Relaxed point defects in MgCd3S4 (Pmn21)

Each is one defect in a periodic cell, named by the atoms that it adds and removes. Nearby atoms may have rearranged, and its site needn't be the most stable one. Unless it was free, the lattice is the bulk crystal's, which may come from another functional.

One Cd vacancy (Cd17Mg6S24, charge -1, atomic moments summing to 0.7 μB), relaxed in r2SCAN+rVV10:
47
Lattice="0 7.1122 -6.6726 8.2154 0 -6.6726 -8.2154 -7.1122 -6.6726" pbc="T T T"
S 0.142 1.183 -17.4
Mg 0.002 -1.108 -16.692
S 2.107 2.318 -14.265
S 0.003 -1.219 -14.241
S -4.105 -1.112 -14.14
Cd 0.072 1.196 -13.377
Mg 4.049 1.21 -13.387
Cd 6.151 4.738 -13.356
Cd -2.053 -2.371 -13.321
Cd 2.049 -2.399 -13.274
Mg -4.122 1.196 -13.311
Cd 0.02 -5.946 -13.214
S -4.081 -5.889 -10.912
S 4.117 1.2 -10.926
S -4.218 1.267 -10.905
S 2.009 -2.415 -10.765
S -6.234 -2.326 -10.809
S -2.041 -2.328 -10.774
S -0.032 1.076 -10.798
S 2.006 4.782 -10.817
S 6.233 4.778 -10.803
Cd -1.948 -4.777 -10.004
Cd -6.149 -4.726 -10.004
Mg 0.022 -1.252 -10.006
Cd 4.062 -1.201 -10.032
Cd -4.151 -1.078 -10.013
Cd -2.137 2.343 -10.042
Cd 2.033 2.362 -10.042
Cd 6.174 2.368 -9.996
Cd 4.119 5.956 -10.019
S 0.011 -1.212 -7.565
S -0.005 5.929 -7.583
S -6.115 -4.787 -7.484
S -4.117 -1.126 -7.459
S 4.1 -1.11 -7.469
S -2.115 2.327 -7.474
S 2.118 2.338 -7.482
S 6.126 2.324 -7.451
S -2.112 -4.797 -7.45
Cd 2.064 -2.479 -6.721
Cd -2.06 -2.381 -6.675
Cd -0.003 1.163 -6.693
Mg 4.113 1.185 -6.676
Cd 2.042 4.747 -6.675
S -1.986 -2.333 -4.121
S 0.013 1.118 -4.145
Mg 0.011 -1.182 -3.344

S in place of one Mg atom (Cd18Mg5S25, charge -4), loosely relaxed in r2SCAN+rVV10:
48
Lattice="0 7.1122 -6.6726 8.2154 0 -6.6726 -8.2154 -7.1122 -6.6726" pbc="T T T"
S -0.039 1.01 -17.604
Cd 2.086 2.245 -16.813
Mg 0.015 -1.213 -16.688
S -0.015 -1.21 -14.274
S 2.172 2.194 -14.264
S -4.001 -1.127 -14.125
Cd -0.012 -6.092 -13.497
Cd 6.191 4.67 -13.464
Cd 2.078 -2.486 -13.445
Cd -0.047 1.143 -13.355
Mg 4.146 1.079 -13.367
Mg -4.11 1.157 -13.411
Cd -2.018 -2.462 -13.245
Cd 2.053 4.474 -13.099
S -0.215 2.582 -11.382
S 1.776 -2.644 -11.043
S -4.061 1.068 -10.984
S 4.09 1.26 -10.983
S -4 -5.905 -10.917
S 6.319 4.714 -10.868
S -6.187 -2.299 -10.79
S -1.789 -2.237 -10.791
S 2.203 4.754 -10.54
Cd -6.162 -4.789 -10.195
Cd -1.968 -4.6 -10.136
Cd -3.947 -1.313 -10.054
Cd 6.201 2.259 -10.132
Cd 4.274 5.959 -10.01
Cd 1.909 2.243 -9.889
Cd -2.209 2.477 -9.938
Cd 3.293 -1.007 -9.79
S 0.959 0.007 -9.323
S -0.024 5.823 -7.834
S -6.116 -4.903 -7.623
S -2.205 -4.822 -7.63
S -4.087 -1.216 -7.522
S 6.13 2.289 -7.544
S -2.042 2.205 -7.438
S 4.04 -1.214 -7.257
S 2.285 2.521 -7.232
Cd 0.22 0.928 -7.058
Mg 4.139 1.137 -6.67
Cd 2.033 4.912 -6.701
S -0.163 -1.503 -6.459
Cd -2.339 -2.666 -6.252
S 0.036 1.095 -4.25
Mg -0.144 -1.423 -3.937
S -2.587 -2.13 -3.762

S in place of one Mg atom (Cd18Mg5S25, charge +1, atomic moments summing to 0.7 μB), loosely relaxed in r2SCAN+rVV10:
48
Lattice="0 7.1122 -6.6726 8.2154 0 -6.6726 -8.2154 -7.1122 -6.6726" pbc="T T T"
S 0.02 1.127 -17.479
Mg -0.009 -1.171 -16.672
Cd 2.085 2.351 -16.689
S -0.002 -1.199 -14.231
S 2.105 2.303 -14.158
S -4.102 -1.145 -14.131
Mg -4.136 1.16 -13.374
Cd 0.003 -5.956 -13.346
Cd 2.022 -2.375 -13.318
Cd -2.039 -2.344 -13.304
Cd 0.009 1.155 -13.284
Mg 4.114 1.207 -13.324
Cd 6.171 4.756 -13.339
S -4.144 -5.914 -10.921
S -4.086 1.214 -10.948
S 4.144 1.278 -10.908
S 2 4.821 -10.875
S -6.249 -2.339 -10.811
S 2.154 -2.341 -10.762
S 0.021 1.169 -10.791
S 6.227 4.797 -10.806
S -2.115 -2.357 -10.663
Cd -2.072 -4.85 -9.998
Cd -6.192 -4.741 -10.008
Cd 4.227 -1.067 -10.012
Cd -2.026 2.378 -10.044
Cd 2.054 2.412 -10.045
Cd 6.21 2.406 -9.98
Cd 4.111 5.939 -10.01
Cd -4.253 -1.075 -9.946
S -0.082 -1.604 -9.832
S -0.062 -1.279 -7.769
S 0.001 5.913 -7.612
S -6.113 -4.769 -7.468
S -2.109 -4.841 -7.474
S 4.124 -1.089 -7.482
S 2.13 2.339 -7.5
S -2.142 2.357 -7.505
S -4.127 -1.099 -7.425
S 6.122 2.364 -7.431
Cd -2.189 -2.486 -6.669
Cd 2.159 -2.44 -6.71
Mg 4.116 1.206 -6.676
Cd -0.013 1.296 -6.746
Cd 2.037 4.741 -6.679
S -1.955 -2.322 -4.175
S -0.007 1.11 -4.217
Mg 0.023 -1.165 -3.366

S in place of one Mg atom (Cd18Mg5S25, charge -3, atomic moments summing to 0.7 μB), relaxed in r2SCAN+rVV10:
48
Lattice="0 7.1122 -6.6726 8.2154 0 -6.6726 -8.2154 -7.1122 -6.6726" pbc="T T T"
S -0.04 1.023 -17.591
Cd 2.069 2.275 -16.813
Mg -0.011 -1.225 -16.72
S -0.035 -1.269 -14.305
S 2.158 2.184 -14.263
S -4.024 -1.145 -14.099
Cd -0.004 -6.076 -13.481
Cd 6.159 4.721 -13.518
Cd 2.05 -2.478 -13.394
Cd -0.041 1.091 -13.438
Mg 4.122 1.085 -13.366
Mg -4.112 1.152 -13.403
Cd -2.031 -2.46 -13.206
Cd 2.14 4.434 -13.099
S -0.102 2.156 -11.221
S 1.753 -2.565 -10.962
S -4.091 1.084 -10.979
S 4.115 1.229 -10.958
S -4.006 -5.921 -10.886
S 6.274 4.73 -10.922
S -6.203 -2.304 -10.802
S -1.808 -2.239 -10.752
S 2.196 4.738 -10.556
Cd -6.16 -4.779 -10.168
Cd -1.974 -4.607 -10.107
Cd -3.978 -1.302 -10.063
Cd 6.221 2.304 -10.099
Cd -2.225 2.47 -9.97
Cd 4.267 5.953 -9.965
Cd 3.421 -1.044 -9.909
Cd 2.108 2.299 -9.757
S 0.747 0.125 -9.418
S -0.027 5.849 -7.855
S -6.11 -4.878 -7.595
S -2.177 -4.824 -7.582
S -4.126 -1.201 -7.519
S 6.124 2.295 -7.529
S 3.99 -1.17 -7.377
S -2.102 2.25 -7.45
S 2.259 2.472 -7.181
Cd 0.121 0.953 -7.061
Cd 2 4.898 -6.697
Mg 4.159 1.14 -6.632
S -0.066 -1.529 -6.485
Cd -2.309 -2.587 -6.378
S 0.028 1.138 -4.273
S -2.463 -2.174 -3.86
Mg -0.094 -1.326 -3.923

One interstitial Mg atom (Cd36Mg13S48, charge +2), relaxed in r2SCAN+rVV10:
97
Lattice="8.2154 7.1122 -6.6726 -8.2154 7.1122 -6.6726 0 14.2243 6.6726" pbc="T T T"
S -1.995 11.892 -10.872
S 2.018 12.154 -10.93
S -0.007 15.4 -10.822
Mg -0.051 13.117 -10.053
Mg 0.021 20.132 -9.979
S 2.101 9.326 -7.631
S 0.007 12.995 -7.628
S -6.105 9.471 -7.501
S -2.118 9.502 -7.506
S 6.115 9.492 -7.495
S -4.11 13.117 -7.482
S 4.112 13.092 -7.508
S -2.103 16.517 -7.508
S 0.002 20.139 -7.528
S 2.117 16.585 -7.436
Cd -2.099 18.926 -6.782
Mg 4.171 8.342 -6.673
Mg -4.111 8.351 -6.701
Cd 2.062 11.847 -6.745
Cd -6.157 11.861 -6.652
Cd -2.063 11.897 -6.652
Cd 6.183 11.886 -6.652
Mg -4.109 15.413 -6.685
Cd 0.014 15.371 -6.711
Mg 4.111 15.402 -6.706
Cd 2.074 18.988 -6.65
Cd 0.032 22.515 -6.657
Cd -0.094 8.328 -6.629
S 4.109 8.315 -4.276
S -4.086 8.39 -4.275
S 4.088 15.471 -4.274
S -4.076 22.579 -4.29
S -1.983 4.768 -4.205
S 2.007 11.854 -4.224
S -4.124 15.391 -4.246
S 0.036 15.366 -4.167
S -2.159 18.877 -4.233
S 2.011 4.786 -4.142
S 0.013 8.219 -4.141
S -6.209 11.881 -4.111
S -1.98 11.927 -4.126
S 6.211 11.931 -4.121
S 3.99 22.489 -4.145
S 2.014 19.159 -4.04
S 0.123 22.401 -4.046
Cd 4.414 20.002 -3.554
Mg -0.244 20.012 -3.527
Cd 2.039 24.081 -3.525
Mg 0.001 5.914 -3.35
Cd -4.013 6.047 -3.364
Cd -2.023 9.527 -3.354
Cd 6.144 9.522 -3.367
Mg 0.047 13.054 -3.409
Cd 4.07 13.083 -3.401
Cd 2.053 16.652 -3.361
Cd -4.133 20.225 -3.392
Cd -2.011 23.714 -3.363
Cd 4.127 5.957 -3.335
Cd -6.156 9.488 -3.306
Cd 2.067 9.481 -3.333
Cd -4.112 13.045 -3.303
Cd -2.064 16.499 -3.331
Cd 6.201 16.484 -3.336
Cd -6.143 16.604 -3.32
Mg 2.077 21.354 -2.311
S 0.109 20.202 -1.065
S 0.039 13.029 -0.98
S 4.009 20.284 -0.965
S 0.011 5.906 -0.927
S 4.097 13.13 -0.862
S -4.053 20.287 -0.856
S -2.094 9.398 -0.826
S 2.117 9.458 -0.808
S 2.113 16.539 -0.833
S -6.091 16.604 -0.753
S -2.111 16.566 -0.79
S 6.131 16.571 -0.795
S -4.082 13.131 -0.745
Cd -2.001 11.813 -0.148
Cd -2.048 18.98 -0.072
Cd 6.161 18.983 -0.057
Cd -6.155 19.061 -0.14
Cd 0.009 1.222 -0.007
Cd 0.024 8.267 -0.001
Cd 2.072 11.864 -0.022
Mg -4.113 15.43 0.037
Cd -0.002 15.368 -0.039
Mg 4.124 15.408 -0.045
Cd 2.055 18.875 0.042
S -1.798 11.747 2.409
S 0.052 8.186 2.542
S 2.014 11.89 2.52
S -0.023 15.359 2.497
Mg 0.051 13.071 3.282
Cd -2.079 16.597 3.32
Cd 2.052 16.59 3.31
S -0.045 13.088 5.708

One interstitial Cd atom (Cd37Mg12S48, charge +2), relaxed in r2SCAN+rVV10:
97
Lattice="8.2154 7.1122 -6.6726 -8.2154 7.1122 -6.6726 0 14.2243 6.6726" pbc="T T T"
S -2.007 11.878 -10.806
S 1.992 11.922 -10.813
S -0.056 15.313 -10.847
Mg -0.021 13.038 -10.013
Mg -0.011 20.14 -9.996
S -0.04 12.95 -7.589
S 2.08 16.335 -7.584
S -2.106 9.417 -7.496
S 6.089 9.422 -7.489
S -6.113 9.45 -7.456
S 4.118 13.054 -7.472
S -2.127 16.582 -7.457
S 0.059 20.178 -7.516
S 2.099 9.463 -7.434
S -4.118 13.111 -7.44
Cd 2.039 18.642 -6.864
Cd -0.271 22.67 -6.861
Mg -4.114 8.28 -6.711
Cd -6.175 11.86 -6.652
Cd -0.085 15.303 -6.701
Mg 4.128 15.343 -6.71
Mg -4.125 15.416 -6.667
Cd -2.074 18.988 -6.693
Cd -0.004 8.298 -6.628
Mg 4.093 8.331 -6.641
Cd -2.098 11.81 -6.645
Cd 6.168 11.818 -6.643
Cd 2.042 11.876 -6.64
Cd 2.048 21.327 -5.616
S -4.082 8.3 -4.283
S 4.071 15.417 -4.289
S -4.11 22.525 -4.266
S 4.054 22.526 -4.328
S 4.092 8.306 -4.22
S -0.002 15.325 -4.171
S -4.115 15.429 -4.218
S -2.008 19.024 -4.163
S 2.006 19.051 -4.225
S 0.059 22.432 -4.229
S -2.009 4.764 -4.138
S 1.991 4.766 -4.103
S -0.018 8.209 -4.105
S -6.241 11.866 -4.094
S -2.031 11.889 -4.099
S 1.974 11.872 -4.11
S 6.208 11.891 -4.1
Cd -6.183 9.415 -3.469
Cd -4.141 13.056 -3.352
Cd -2.036 16.615 -3.424
Cd 2.035 16.55 -3.355
Cd 6.118 16.604 -3.44
Mg -0.012 5.91 -3.313
Cd 4.099 5.942 -3.305
Cd -4.1 5.958 -3.331
Cd -2.058 9.479 -3.318
Cd 2.034 9.466 -3.309
Cd 6.142 9.481 -3.327
Mg -0.017 13.029 -3.345
Cd 4.079 13.048 -3.35
Cd -6.181 16.581 -3.343
Mg -0.051 20.124 -3.306
Cd 4.189 20.142 -3.258
Cd -4.123 20.161 -3.349
Cd -2.095 23.72 -3.342
Cd 2.054 23.819 -3.247
S -0.018 5.908 -0.881
S -0.021 13.02 -0.913
S -1.945 16.668 -0.883
S 5.923 16.689 -0.891
S 0.027 20.176 -0.911
S 2.086 9.436 -0.77
S -2.139 9.47 -0.778
S 4.093 13.123 -0.81
S 2.104 16.61 -0.837
S -4.122 20.197 -0.816
S 4.065 20.266 -0.776
S -4.214 13.178 -0.742
S -6.109 16.475 -0.742
Mg -3.874 15.569 -0.144
Cd -0.006 1.142 -0.039
Cd -0.029 8.28 0.015
Cd 2.046 11.841 -0.008
Cd -2.093 11.883 -0.027
Cd 0.057 15.375 -0.012
Mg 4.044 15.408 -0.018
Cd -6.16 18.952 0.006
Cd -2.031 19.046 0.007
Cd 2.038 18.979 0.048
Cd 6.137 19.064 0.02
S -1.992 11.906 2.504
S 1.999 11.862 2.541
S 0.006 15.318 2.521
S -0.023 8.215 2.575
Mg 0.015 13.022 3.312
Cd -1.998 16.608 3.337
Cd 2.054 16.587 3.354
S 0.01 12.985 5.739

One Mg vacancy (Cd36Mg11S48, charge -2), relaxed in r2SCAN+rVV10:
95
Lattice="8.2154 7.1122 -6.6726 -8.2154 7.1122 -6.6726 0 14.2243 6.6726" pbc="T T T"
S -2.006 11.887 -10.793
S 1.994 11.887 -10.793
S -0.007 15.332 -10.777
Mg -0.006 13.043 -10.002
S -0.007 20.116 -7.725
S -0.008 13.009 -7.568
S -6.116 9.466 -7.458
S -2.12 9.454 -7.46
S 2.108 9.453 -7.459
S 6.104 9.466 -7.46
S -4.137 13.106 -7.459
S 4.12 13.107 -7.46
S -2.128 16.553 -7.454
S 2.114 16.553 -7.454
Mg -4.127 8.315 -6.662
Cd -0.006 8.278 -6.67
Mg 4.116 8.315 -6.662
Mg -4.119 15.413 -6.657
Cd -0.007 15.409 -6.687
Mg 4.105 15.413 -6.657
Cd -1.977 19.005 -6.718
Cd 1.962 19.005 -6.718
Cd -0.007 22.385 -6.731
Cd -2.082 11.87 -6.646
Cd 2.066 11.87 -6.647
Cd -6.201 11.874 -6.532
Cd 6.182 11.873 -6.532
S -4.124 8.311 -4.236
S 4.11 8.309 -4.235
S -4.122 15.417 -4.224
S 4.107 15.416 -4.224
S -4.116 22.542 -4.246
S 4.106 22.542 -4.247
S -2 4.773 -4.139
S 1.987 4.772 -4.139
S -0.007 8.219 -4.137
S -2.008 11.894 -4.109
S 1.991 11.893 -4.11
S -6.351 11.954 -4.059
S 6.332 11.952 -4.058
S -0.006 15.332 -4.127
S -2.008 18.991 -4.128
S 1.996 18.992 -4.127
S -0.005 22.447 -4.138
Cd -4.218 13.002 -3.356
Cd 4.2 13.002 -3.355
Cd -6.267 16.52 -3.361
Cd 6.252 16.521 -3.361
Mg -0.006 20.14 -3.367
Mg -0.006 5.924 -3.322
Cd -4.108 5.954 -3.319
Cd 4.096 5.952 -3.318
Cd -2.067 9.484 -3.324
Cd 2.055 9.483 -3.323
Cd -6.182 9.589 -3.346
Cd 6.167 9.588 -3.346
Mg -0.008 13.032 -3.329
Cd -2.075 16.584 -3.342
Cd 2.062 16.585 -3.341
Cd -4.112 20.158 -3.344
Cd 4.101 20.159 -3.344
Cd -2.05 23.699 -3.335
Cd 2.04 23.699 -3.335
S -0.009 5.904 -0.918
S -0.007 13 -0.891
S -0.007 20.134 -0.92
S -2.102 9.429 -0.788
S 2.088 9.428 -0.788
S -4.112 13.102 -0.786
S 4.096 13.102 -0.785
S -6.118 16.562 -0.787
S -2.113 16.558 -0.785
S 2.101 16.558 -0.784
S 6.105 16.563 -0.787
S -4.119 20.238 -0.791
S 4.105 20.238 -0.791
Cd -0.006 1.184 0.036
Cd -2.083 11.832 0.017
Cd 2.068 11.832 0.017
Mg -4.127 15.401 -0.02
Cd -0.006 15.374 -0.001
Mg 4.115 15.401 -0.019
Cd -6.17 18.951 0
Cd -2.067 18.968 -0.005
Cd 2.053 18.969 -0.005
Cd 6.156 18.952 0.001
Cd -0.007 8.242 0.136
S -0.005 15.326 2.545
S -0.007 8.062 2.61
S -2.007 11.875 2.563
S 1.995 11.874 2.564
Mg -0.006 13.017 3.335
Cd -2.054 16.595 3.354
Cd 2.043 16.594 3.355
S -0.007 13.035 5.773

One Cd vacancy (Cd35Mg12S48, charge -2), loosely relaxed in r2SCAN+rVV10:
95
Lattice="8.2154 7.1122 -6.6726 -8.2154 7.1122 -6.6726 0 14.2243 6.6726" pbc="T T T"
S -1.991 11.878 -10.787
S 1.997 11.878 -10.777
S 0.146 15.372 -10.719
Mg 0.008 13.111 -10.017
Mg 0.072 20.075 -10.03
S -0.022 13.002 -7.566
S 2.12 16.525 -7.602
S 0.011 20.127 -7.571
S -6.112 9.446 -7.477
S 6.124 9.429 -7.452
S -4.13 13.094 -7.461
S 4.118 13.095 -7.455
S -2.128 9.436 -7.449
S 2.105 9.431 -7.445
S -2.111 16.535 -7.45
Mg 4.121 8.305 -6.656
Cd 2.052 11.865 -6.68
Mg -4.097 15.39 -6.662
Cd 0.095 15.429 -6.722
Mg 4.038 15.436 -6.715
Cd 2.068 18.828 -6.746
Cd -2.039 18.937 -6.689
Cd 0.005 22.479 -6.671
Mg -4.138 8.316 -6.569
Cd -0.02 8.279 -6.644
Cd 6.164 11.845 -6.647
Cd -2.07 11.853 -6.635
Cd -6.164 11.824 -6.518
S -4.113 22.538 -4.253
S 4.117 8.328 -4.226
S -4.267 8.393 -4.2
S -4.101 15.409 -4.226
S 4.108 15.415 -4.246
S 4.109 22.536 -4.234
S -2.014 4.77 -4.108
S 1.999 4.776 -4.136
S -0.014 8.223 -4.107
S -2.003 11.878 -4.099
S 1.997 11.881 -4.121
S 6.22 11.865 -4.106
S -0.004 15.317 -4.134
S -2.002 18.994 -4.128
S 1.995 18.997 -4.148
S -0.003 22.435 -4.121
S -6.234 11.729 -4.047
Cd -4.126 6.074 -3.356
Cd -2.18 9.427 -3.365
Cd -4.209 12.973 -3.364
Cd 2.045 16.588 -3.367
Mg -0.009 5.917 -3.333
Cd 4.117 5.956 -3.324
Cd 6.29 9.412 -3.345
Cd 2.047 9.467 -3.324
Mg -0.012 13.021 -3.339
Cd 4.124 13.042 -3.343
Cd -6.163 16.561 -3.333
Cd -2.046 16.575 -3.337
Cd 6.162 16.576 -3.335
Mg 0.005 20.13 -3.344
Cd -4.11 20.171 -3.322
Cd 4.097 20.156 -3.343
Cd -2.056 23.703 -3.311
Cd 2.049 23.712 -3.318
S 0.017 5.878 -0.905
S -0.001 13.008 -0.896
S -0.009 20.127 -0.906
S -2.107 9.428 -0.785
S 2.108 9.427 -0.772
S -4.118 13.119 -0.789
S 4.108 13.109 -0.787
S -6.106 16.569 -0.781
S -2.115 16.569 -0.784
S 2.108 16.559 -0.805
S 6.108 16.566 -0.783
S -4.117 20.241 -0.785
S 4.111 20.225 -0.793
Cd -0.017 8.244 0.008
Cd -2.086 11.831 -0.017
Cd 2.059 11.838 0.006
Mg -4.113 15.4 0
Cd -0.004 15.384 -0.008
Mg 4.107 15.412 -0.009
Cd -6.168 18.98 0.036
Cd -2.076 18.978 0.031
Cd 2.055 18.966 0.004
Cd 6.178 18.979 0.021
Cd 0.026 1.174 0.153
S -1.997 11.879 2.544
S 0.002 15.326 2.53
S -0.005 8.196 2.559
S 1.997 11.874 2.554
Mg -0.002 13.03 3.341
Cd -2.045 16.595 3.363
Cd 2.046 16.597 3.367
S 0.003 13.037 5.765
